Orthorhombic Ti3NbSi2 from first principles

Ti3NbSi2 was built from Ti2Si (I4/mcm; itself a constructed crystal) by replacing 25% of the Ti by Nb in an ordered pattern, then rearranging the Nb and Ti atoms into a pattern of space group Cmcm.

Method
VASP relaxed the cell in r2SCAN, with PBE PAW potentials (Si, Ti_sv, Nb_sv), a 450 eV cutoff, Gaussian smearing of 0.1 eV. That geometry also served for OFR2 (VASP). A copy was also relaxed with PBEsol (VASP) and the machine-learned potential PET-OMat-S.

Computing times, on virtual CPUs of a shared Intel Xeon server
Method | k-points | One run
r2SCAN (VASP) | 7×7×4 | not given
r2SCAN (GPAW) | 7×7×4 | 7.5 min on 8 CPUs
PBEsol (VASP) | 7×7×4 | not given
OFR2 (VASP) | 7×7×4 | not given
PET-OMat-S | n/a | under 1 s on 1 CPU
One run is the wall time to compute the 12-atom cell from scratch, at fixed geometry with those k-points, plus any analysis of its bands, orbitals and charges, which differs between methods.

OFR2 is an orbital-free form of r2SCAN, made for metals, which takes the density's Laplacian in place of the kinetic energy density. The density of states is a broadened average over interpolated bands, and can be 20% or more from the value at the Fermi level itself. The k-mesh alone can make changes of about 3% in the density of states, so its trend here is hardly resolved.

Structure
data_Ti3NbSi2
_symmetry_space_group_name_H-M 'Cmcm'
_symmetry_Int_Tables_number 63
_cell_length_a 4.979
_cell_length_b 8.689
_cell_length_c 8.668
_cell_angle_alpha 90
_cell_angle_beta 90
_cell_angle_gamma 90
loop_
_atom_site_label
_atom_site_fract_x
_atom_site_fract_y
_atom_site_fract_z
Si1 0.2481 0 0
Ti1 0 0.2511 0.0931
Nb1 0 0.5937 0.25
Ti2 0 0.096 0.75

Properties
Property | r2SCAN | PBEsol | PET-OMat-S | OFR2
Formation energy (eV/atom) | −0.723 | −0.734 | −0.678 | n/a
Volume per atom (Å³) | 15.62 | 15.29 | 15.83 | n/a
Bulk modulus (GPa) | n/a | n/a | 152 | n/a
Density of states within 0.4 eV of E_F (states/eV per atom) | 0.55 | 0.60 | n/a | 0.60

It has no band gap in r2SCAN, and the states at the Fermi level are mainly Ti d.

Stability
At 0 K, PET-OMat-S finds no imaginary vibration in a supercell of 48 atoms.